Relaxed structures from a DFT study of MgCp2 adsorbed on Si0.5Ge0.5(100)-(2×1), with one H on each dimer atom

They can include metastable forms and reference structures, such as a clean host or a free molecule. Learned potentials proposed many of the starting structures, and made any amorphous part.

A slab (C10Ge28H34MgSi28), relaxed in r2SCAN+rVV10 with the first 32 atoms held:
101
Lattice="11.0667 0 0 0 11.0667 0 0 0 32" pbc="T T F"
H 3.598 0.842 5.015
H 9.121 0.841 5.006
H 4.704 1.916 5.021
H 10.257 1.954 5.036
H 0.807 3.582 5.037
H 6.372 3.599 5.017
H 1.93 4.685 5.029
H 7.483 4.721 5.046
H 9.133 6.326 5.044
H 3.584 6.371 5
H 4.724 7.489 5.036
H 10.237 7.505 5.044
H 0.831 9.102 5.049
H 6.342 9.119 5.042
H 1.928 10.234 5.017
H 7.467 10.225 5.018
Ge 2.767 0 5.959
Ge 8.3 0 5.959
Si 0 2.767 5.959
Ge 5.533 2.767 5.959
Ge 2.767 5.533 5.959
Si 8.3 5.533 5.959
Si 0 8.3 5.959
Si 5.533 8.3 5.959
Si 1.383 1.383 7.343
Ge 6.917 1.383 7.343
Si 4.15 4.15 7.343
Ge 9.683 4.15 7.343
Si 1.383 6.917 7.343
Si 6.917 6.917 7.343
Ge 4.15 9.683 7.343
Ge 9.683 9.683 7.343
Si 2.725 2.807 8.675
Si 0.051 5.512 8.703
Ge 5.532 5.534 8.721
Ge 2.755 8.277 8.741
Si 8.258 8.303 8.689
Si 5.55 11.046 8.714
Ge 11.065 0.044 8.761
Ge 8.332 2.741 8.787
Ge 4.118 1.384 9.984
Ge 9.666 6.9 9.986
Si 1.368 4.128 10.135
Si 6.932 4.165 10.059
Si 1.397 9.7 10.055
Si 9.715 1.398 10.228
Ge 4.163 6.919 10.223
Ge 6.906 9.666 10.17
Ge 5.534 2.776 11.364
Si 8.279 5.545 11.355
Ge 11.055 8.323 11.362
Si 2.769 11.055 11.354
Si 0.036 2.764 11.578
Ge 2.729 5.492 11.618
Si 5.538 8.306 11.643
Ge 8.341 11.058 11.635
Si 1.459 1.286 12.816
Ge 9.632 4.238 12.846
Si 6.993 6.841 12.845
Si 4.083 9.777 12.839
Ge 6.827 1.437 12.929
Ge 4.223 4.073 12.95
Ge 1.284 6.984 12.931
Si 9.782 9.607 12.908
Si 4.994 0.461 14.111
Ge 3.252 2.174 14.146
Si 6.07 5.073 14.105
Si 10.519 6.046 14.134
Ge 8.803 7.785 14.121
Ge 2.263 8.881 14.119
Si 0.507 10.594 14.068
Ge 7.78 3.321 14.155
H 5.354 0.056 15.501
H 5.733 5.485 15.498
H 10.847 5.635 15.529
H 8.387 8.166 15.549
H 0.166 11.004 15.462
H 2.81 2.507 15.578
H 8.185 2.984 15.6
H 2.784 5.574 15.6
H 2.665 8.547 15.565
H 5.661 8.42 15.828
C 2.77 5.533 16.681
C 5.616 8.347 16.906
H 4.294 3.969 17.143
H 1.217 7.044 17.22
H 7.127 6.77 17.367
H 4.081 9.875 17.446
C 3.566 4.686 17.494
C 1.944 6.309 17.535
C 6.389 7.477 17.717
C 4.781 9.114 17.759
Mg 4.155 6.885 17.963
C 3.231 4.938 18.848
C 2.23 5.941 18.873
C 6.032 7.707 19.07
C 5.038 8.718 19.096
H 3.658 4.444 19.709
H 1.757 6.346 19.756
H 6.452 7.206 19.93
H 4.568 9.124 19.979

A slab (C10Ge28H34MgSi28), relaxed in r2SCAN+rVV10 with the first 32 atoms held:
101
Lattice="11.0667 0 0 0 11.0667 0 0 0 32" pbc="T T F"
H 3.598 0.842 5.015
H 9.121 0.841 5.006
H 4.704 1.916 5.021
H 10.257 1.954 5.036
H 0.807 3.582 5.037
H 6.372 3.599 5.017
H 1.93 4.685 5.029
H 7.483 4.721 5.046
H 9.133 6.326 5.044
H 3.584 6.371 5
H 4.724 7.489 5.036
H 10.237 7.505 5.044
H 0.831 9.102 5.049
H 6.342 9.119 5.042
H 1.928 10.234 5.017
H 7.467 10.225 5.018
Ge 2.767 0 5.959
Ge 8.3 0 5.959
Si 0 2.767 5.959
Ge 5.533 2.767 5.959
Ge 2.767 5.533 5.959
Si 8.3 5.533 5.959
Si 0 8.3 5.959
Si 5.533 8.3 5.959
Si 1.383 1.383 7.343
Ge 6.917 1.383 7.343
Si 4.15 4.15 7.343
Ge 9.683 4.15 7.343
Si 1.383 6.917 7.343
Si 6.917 6.917 7.343
Ge 4.15 9.683 7.343
Ge 9.683 9.683 7.343
Si 2.726 2.806 8.675
Si 0.05 5.513 8.703
Ge 5.534 5.533 8.721
Ge 2.754 8.278 8.742
Si 8.258 8.304 8.688
Si 5.551 11.045 8.714
Ge 11.064 0.045 8.76
Ge 8.333 2.74 8.787
Ge 4.12 1.382 9.985
Ge 9.664 6.901 9.986
Si 1.368 4.127 10.133
Si 6.934 4.162 10.059
Si 1.396 9.702 10.055
Si 9.715 1.397 10.23
Ge 4.164 6.92 10.221
Ge 6.907 9.666 10.172
Ge 5.537 2.773 11.363
Si 8.279 5.544 11.355
Ge 11.052 8.326 11.362
Si 2.77 11.055 11.355
Si 0.037 2.764 11.578
Ge 2.73 5.492 11.612
Si 5.538 8.305 11.643
Ge 8.341 11.059 11.639
Si 1.46 1.287 12.817
Ge 9.632 4.237 12.846
Si 6.988 6.835 12.845
Si 4.08 9.773 12.84
Ge 6.832 1.44 12.937
Ge 4.227 4.075 12.941
Ge 1.287 6.987 12.922
Si 9.784 9.609 12.916
Si 4.991 0.461 14.106
Ge 3.256 2.181 14.141
Si 6.064 5.071 14.111
Si 10.528 6.047 14.129
Ge 8.803 7.777 14.114
Ge 2.262 8.874 14.125
Si 0.515 10.595 14.072
Ge 7.782 3.328 14.161
H 5.337 0.049 15.499
H 5.708 5.473 15.503
H 10.864 5.652 15.528
H 8.375 8.14 15.544
H 0.181 11.019 15.463
H 8.29 0.013 15.641
H 2.831 2.521 15.579
H 8.204 2.997 15.6
H 2.652 8.522 15.568
H 5.431 8.202 15.812
C 8.318 0.014 16.723
C 5.495 8.237 16.892
H 9.894 9.569 17.186
H 6.786 1.545 17.262
H 7.048 6.701 17.352
H 3.982 9.786 17.433
C 9.164 10.284 17.537
C 7.526 0.824 17.577
C 6.349 7.446 17.703
C 4.73 9.072 17.746
Mg 6.964 9.671 17.976
C 7.882 0.527 18.916
C 8.894 10.601 18.892
C 6.112 7.793 19.057
C 5.112 8.797 19.083
H 7.462 0.985 19.8
H 9.382 10.17 19.753
H 6.6 7.358 19.917
H 4.703 9.264 19.968

A slab (C10Ge28H34MgSi28), relaxed in r2SCAN+rVV10 with the first 32 atoms held:
101
Lattice="11.0667 0 0 0 11.0667 0 0 0 32" pbc="T T F"
H 3.598 0.842 5.015
H 9.121 0.841 5.006
H 4.704 1.916 5.021
H 10.257 1.954 5.036
H 0.807 3.582 5.037
H 6.372 3.599 5.017
H 1.93 4.685 5.029
H 7.483 4.721 5.046
H 9.133 6.326 5.044
H 3.584 6.371 5
H 4.724 7.489 5.036
H 10.237 7.505 5.044
H 0.831 9.102 5.049
H 6.342 9.119 5.042
H 1.928 10.234 5.017
H 7.467 10.225 5.018
Ge 2.767 0 5.959
Ge 8.3 0 5.959
Si 0 2.767 5.959
Ge 5.533 2.767 5.959
Ge 2.767 5.533 5.959
Si 8.3 5.533 5.959
Si 0 8.3 5.959
Si 5.533 8.3 5.959
Si 1.383 1.383 7.343
Ge 6.917 1.383 7.343
Si 4.15 4.15 7.343
Ge 9.683 4.15 7.343
Si 1.383 6.917 7.343
Si 6.917 6.917 7.343
Ge 4.15 9.683 7.343
Ge 9.683 9.683 7.343
Si 2.726 2.807 8.675
Si 0.051 5.513 8.703
Ge 5.532 5.533 8.721
Ge 2.753 8.277 8.741
Si 8.258 8.304 8.688
Si 5.55 11.047 8.715
Ge 11.063 0.045 8.76
Ge 8.331 2.741 8.786
Ge 4.119 1.385 9.986
Ge 9.667 6.902 9.985
Si 1.37 4.13 10.136
Si 6.932 4.163 10.06
Si 1.394 9.699 10.054
Si 9.713 1.399 10.229
Ge 4.16 6.917 10.223
Ge 6.905 9.667 10.17
Si 2.767 11.054 11.35
Ge 5.538 2.773 11.369
Si 8.28 5.546 11.351
Ge 11.055 8.322 11.365
Si 0.037 2.766 11.575
Ge 2.728 5.493 11.624
Si 5.535 8.304 11.639
Ge 8.34 11.059 11.636
Si 1.456 1.285 12.811
Ge 9.637 4.245 12.841
Si 6.989 6.839 12.838
Si 4.075 9.772 12.832
Ge 6.831 1.436 12.94
Ge 1.284 6.989 12.94
Si 9.78 9.609 12.911
Ge 4.23 4.073 12.954
Si 4.992 0.446 14.108
Ge 3.254 2.167 14.137
Si 6.077 5.075 14.112
Si 10.515 6.055 14.138
Ge 8.793 7.786 14.117
Ge 2.263 8.883 14.13
Si 0.508 10.595 14.068
Ge 7.794 3.325 14.154
H 5.334 0.025 15.499
H 2.879 5.354 15.518
H 5.747 5.493 15.507
H 10.832 5.659 15.538
H 8.363 8.155 15.545
H 0.164 11.016 15.459
H 2.813 2.497 15.572
H 8.216 2.995 15.595
H 2.658 8.554 15.576
H 5.748 2.56 16.318
C 2.74 5.477 16.583
H 1.12 4.014 17.049
H 4.219 7.066 17.1
C 5.535 2.696 17.369
C 1.812 4.769 17.39
C 3.447 6.381 17.417
H 3.921 1.202 17.744
H 6.98 4.287 17.966
C 4.572 1.977 18.122
Mg 3.95 4.218 18.115
C 6.187 3.605 18.239
C 1.944 5.238 18.722
C 2.954 6.233 18.738
C 4.629 2.443 19.459
C 5.627 3.449 19.532
H 1.37 4.902 19.572
H 3.284 6.789 19.604
H 4.026 2.086 20.281
H 5.917 3.993 20.419

The free adsorbate (C10H10Mg), relaxed in r2SCAN+rVV10:
21
C10H10Mg
Mg 0.001 -0.001 0.004
C -0.939 -1.949 0.85
C -0.593 -2.19 -0.504
C -1.376 -1.331 -1.316
C -2.207 -0.56 -0.464
C -1.937 -0.942 0.874
H -0.527 -2.456 1.71
H 0.13 -2.912 -0.855
H -1.355 -1.284 -2.395
H -2.93 0.178 -0.78
H -2.418 -0.546 1.756
C 2.228 0.599 -0.282
C 1.442 1.458 -1.092
C 0.613 2.229 -0.239
C 0.886 1.847 1.099
C 1.884 0.84 1.072
H 2.969 -0.103 -0.633
H 1.48 1.523 -2.17
H -0.091 2.985 -0.552
H 0.425 2.262 1.983
H 2.317 0.353 1.933
